Relaxed structures: R-3 ZnSnF6(01-12) on P63/mmc CuAlO2(11-20)

2 cells of ZnSnF6(01-12) on 1 of CuAlO2(11-20), with [2-1-10] along [1-100]; the film is strained by +3.0% and −1.8% in the plane and −0.1% along its normal. The learned potential PET-MAD placed the film on the substrate, for up to three pairs of terminations. DFT then relaxed up to 6 Å on each side of the interface, with the rest of the substrate held and the rest of the film rigid, and the same atoms of each slab alone.

The interface (26 Al, 26 Cu, 60 F, 52 O, 10 Sn and 10 Zn atoms), relaxed in r2SCAN+rVV10:
184
Lattice="4.9078 0 0 0 11.297 0 0 0 50.4" pbc="T T F"
O 3.458 0.955 6.632
O 3.457 4.684 6.637
O 1.452 6.603 6.633
O 1.451 10.332 6.639
Cu 3.478 2.82 6.702
Cu 1.434 8.467 6.704
Al 0 5.644 6.889
Al 0.001 11.294 6.89
Al 2.454 5.647 7.969
Al 2.454 11.295 7.968
O 0.875 0.986 8.122
O 0.873 4.658 8.125
O 4.035 6.635 8.122
O 4.035 10.308 8.124
Cu 0.852 2.822 8.173
Cu 4.055 8.471 8.174
O 3.286 0.959 9.501
Cu 3.289 2.823 9.512
O 3.285 4.687 9.502
O 1.622 6.607 9.501
Cu 1.621 8.473 9.511
O 1.622 10.338 9.502
Al 4.907 -0.001 9.566
Al 4.907 5.649 9.567
Al 2.454 0 10.917
O 0.822 0.966 10.95
Cu 0.823 2.824 10.949
Al 2.454 5.649 10.917
Cu 4.088 8.473 10.95
O 0.821 4.681 10.951
O 4.088 6.616 10.95
O 4.087 10.33 10.95
Al 0 0 12.36
O 3.272 0.963 12.36
Cu 3.272 2.824 12.36
O 3.272 4.686 12.36
Al 0 5.649 12.36
O 1.636 6.611 12.36
Cu 1.636 8.473 12.36
O 1.636 10.334 12.36
Al 2.454 0 13.777
O 0.818 0.963 13.777
Cu 0.818 2.824 13.777
O 0.818 4.686 13.777
Al 2.454 5.649 13.777
O 4.09 6.611 13.777
Cu 4.09 8.473 13.777
O 4.09 10.334 13.777
Al 0 0 15.194
O 3.272 0.963 15.194
Cu 3.272 2.824 15.194
O 3.272 4.686 15.194
Al 0 5.649 15.194
O 1.636 6.611 15.194
Cu 1.636 8.473 15.194
O 1.636 10.334 15.194
Al 2.454 0 16.61
O 0.818 0.963 16.61
Cu 0.818 2.824 16.61
O 0.818 4.686 16.61
Al 2.454 5.649 16.61
O 4.09 6.611 16.61
Cu 4.09 8.473 16.61
O 4.09 10.334 16.61
Al 0 0 18.027
O 3.272 0.963 18.027
Cu 3.272 2.824 18.027
O 3.272 4.686 18.027
Al 0 5.649 18.027
O 1.636 6.611 18.027
Cu 1.636 8.473 18.027
O 1.636 10.334 18.027
O 0.822 0.969 19.443
Cu 0.815 2.823 19.439
O 0.809 4.678 19.434
O 4.083 6.62 19.436
Cu 4.09 8.474 19.441
O 4.095 10.328 19.442
Al 2.446 5.646 19.462
Al 2.459 11.295 19.469
O 3.267 4.684 20.847
Al 4.89 5.646 20.844
O 3.291 0.958 20.868
Cu 3.28 2.822 20.858
O 1.612 6.608 20.856
Cu 1.623 8.472 20.862
O 1.637 10.334 20.862
Al 0.012 11.294 20.858
Cu 0.832 2.81 22.215
Cu 4.068 8.461 22.226
O 0.867 0.974 22.294
O 0.831 4.649 22.256
O 4.032 6.623 22.278
O 4.069 10.303 22.284
Al 2.475 0.009 22.398
Al 2.422 5.658 22.38
Cu 3.392 2.826 23.612
O 3.344 4.654 23.619
Al 4.886 5.591 23.576
O 1.446 6.649 23.638
Cu 1.501 8.472 23.582
O 1.548 10.305 23.649
Al 0.013 11.254 23.605
O 3.448 1.004 23.66
F 0.206 5.102 25.332
F 4.722 10.895 25.42
F 1.767 8.942 26.53
F 2.346 0.47 26.573
F 1.806 3.288 26.562
F 2.479 6.075 26.643
Sn 0.837 10.613 27.124
Zn 3.246 2.124 27.236
Sn 0.914 4.968 27.172
Zn 3.212 7.782 27.298
F 4.233 3.839 27.587
F 4.889 6.694 27.564
F 4.185 9.464 27.61
F 4.834 1.025 27.652
F 1.566 4.738 29.017
F 1.521 10.374 28.971
F 2.49 1.898 29.059
F 2.45 7.535 29.082
F 4.797 2.768 30.32
F 4.133 5.657 30.291
F 4.788 8.417 30.308
F 4.121 11.292 30.31
Sn 3.241 1.678 30.887
Zn 0.783 4.503 30.887
Sn 3.24 7.327 30.896
Zn 0.788 10.155 30.871
F 1.661 0.61 31.413
F 2.37 3.376 31.421
F 1.661 6.258 31.413
F 2.37 9.024 31.421
F 3.979 1.447 32.7
F 0.046 4.258 32.731
F 3.979 7.096 32.7
F 0.046 9.906 32.731
F 1.656 2.332 34.008
F 2.359 5.102 34.015
F 1.656 7.98 34.008
F 2.359 10.751 34.015
Zn 3.239 1.203 34.554
Sn 0.786 4.026 34.554
Zn 3.239 6.851 34.554
Sn 0.786 9.674 34.554
F 4.824 0.074 35.098
F 4.115 2.957 35.091
F 4.824 5.723 35.098
F 4.115 8.605 35.091
F 2.5 0.957 36.408
F 1.525 3.795 36.378
F 2.5 6.605 36.408
F 1.525 9.443 36.378
F 4.813 1.801 37.692
F 4.11 4.679 37.685
F 4.813 7.449 37.692
F 4.11 10.327 37.685
Sn 3.24 0.725 38.232
Zn 0.785 3.55 38.232
Sn 3.24 6.373 38.232
Zn 0.785 9.199 38.232
F 2.365 2.415 38.782
F 1.675 5.294 38.773
F 2.365 8.063 38.782
F 1.675 10.943 38.773
F 4.031 0.51 40.022
F 4.031 6.158 40.022
F 0.099 3.313 40.156
F 0.099 8.962 40.156
F 1.652 1.418 41.447
F 2.264 4.317 41.437
F 1.652 7.066 41.447
F 2.264 9.965 41.437
Zn 3.249 0.327 41.833
Zn 3.249 5.976 41.833
Sn 0.758 3.132 42.029
Sn 0.758 8.781 42.029
F 4.08 1.996 42.464
F 4.67 4.809 42.524
F 4.08 7.644 42.464
F 4.67 10.458 42.524
F 1.505 2.973 43.768
F 1.505 8.621 43.768

The strained slab of R-3 ZnSnF6(01-12) alone (60 F, 10 Sn and 10 Zn atoms), relaxed in r2SCAN+rVV10:
80
Lattice="4.9078 0 0 0 11.297 0 0 0 32" pbc="T T F"
F 0.069 5.067 6.789
F 0.07 10.715 6.789
F 1.814 3.243 8.044
F 1.814 8.891 8.045
F 2.396 0.398 8.104
F 2.396 6.047 8.105
Sn 0.81 4.912 8.524
Sn 0.811 10.561 8.524
Zn 3.216 2.067 8.759
Zn 3.217 7.716 8.759
F 4.824 0.969 9.106
F 4.217 3.732 9.115
F 4.825 6.618 9.107
F 4.218 9.38 9.116
F 1.471 4.725 10.394
F 1.471 10.372 10.393
F 2.441 1.879 10.561
F 2.441 7.527 10.561
F 4.787 2.74 11.797
F 4.099 5.628 11.788
F 4.787 8.389 11.797
F 4.099 11.277 11.789
Zn 0.783 4.493 12.291
Zn 0.783 10.142 12.291
Sn 3.228 1.665 12.353
Sn 3.228 7.313 12.353
F 1.65 0.597 12.867
F 2.359 3.363 12.875
F 1.65 6.245 12.867
F 2.359 9.011 12.875
F 3.968 1.434 14.154
F 0.035 4.245 14.185
F 3.968 7.083 14.154
F 0.035 9.893 14.185
F 1.645 2.319 15.461
F 2.348 5.089 15.469
F 1.645 7.967 15.461
F 2.348 10.737 15.469
Zn 3.228 1.19 16.008
Sn 0.774 4.013 16.008
Zn 3.228 6.838 16.008
Sn 0.774 9.661 16.008
F 4.104 2.944 16.545
F 4.104 8.592 16.545
F 4.813 0.061 16.552
F 4.813 5.71 16.552
F 1.514 3.781 17.831
F 1.514 9.43 17.831
F 2.489 0.944 17.862
F 2.489 6.592 17.862
F 4.801 1.788 19.146
F 4.099 4.666 19.139
F 4.801 7.436 19.146
F 4.099 10.314 19.139
Sn 3.228 0.711 19.686
Zn 0.774 3.537 19.686
Sn 3.228 6.36 19.686
Zn 0.774 9.185 19.686
F 2.353 2.401 20.236
F 1.664 5.281 20.227
F 2.353 8.05 20.236
F 1.664 10.93 20.227
F 4.02 0.497 21.476
F 4.02 6.145 21.476
F 0.088 3.3 21.61
F 0.088 8.949 21.61
F 1.641 1.405 22.901
F 2.253 4.304 22.891
F 1.641 7.053 22.901
F 2.253 9.952 22.891
Zn 3.238 0.314 23.287
Zn 3.238 5.963 23.287
Sn 0.747 3.119 23.483
Sn 0.747 8.768 23.483
F 4.069 1.982 23.918
F 4.069 7.631 23.918
F 4.659 4.796 23.978
F 4.659 10.445 23.978
F 1.494 2.959 25.221
F 1.494 8.608 25.221
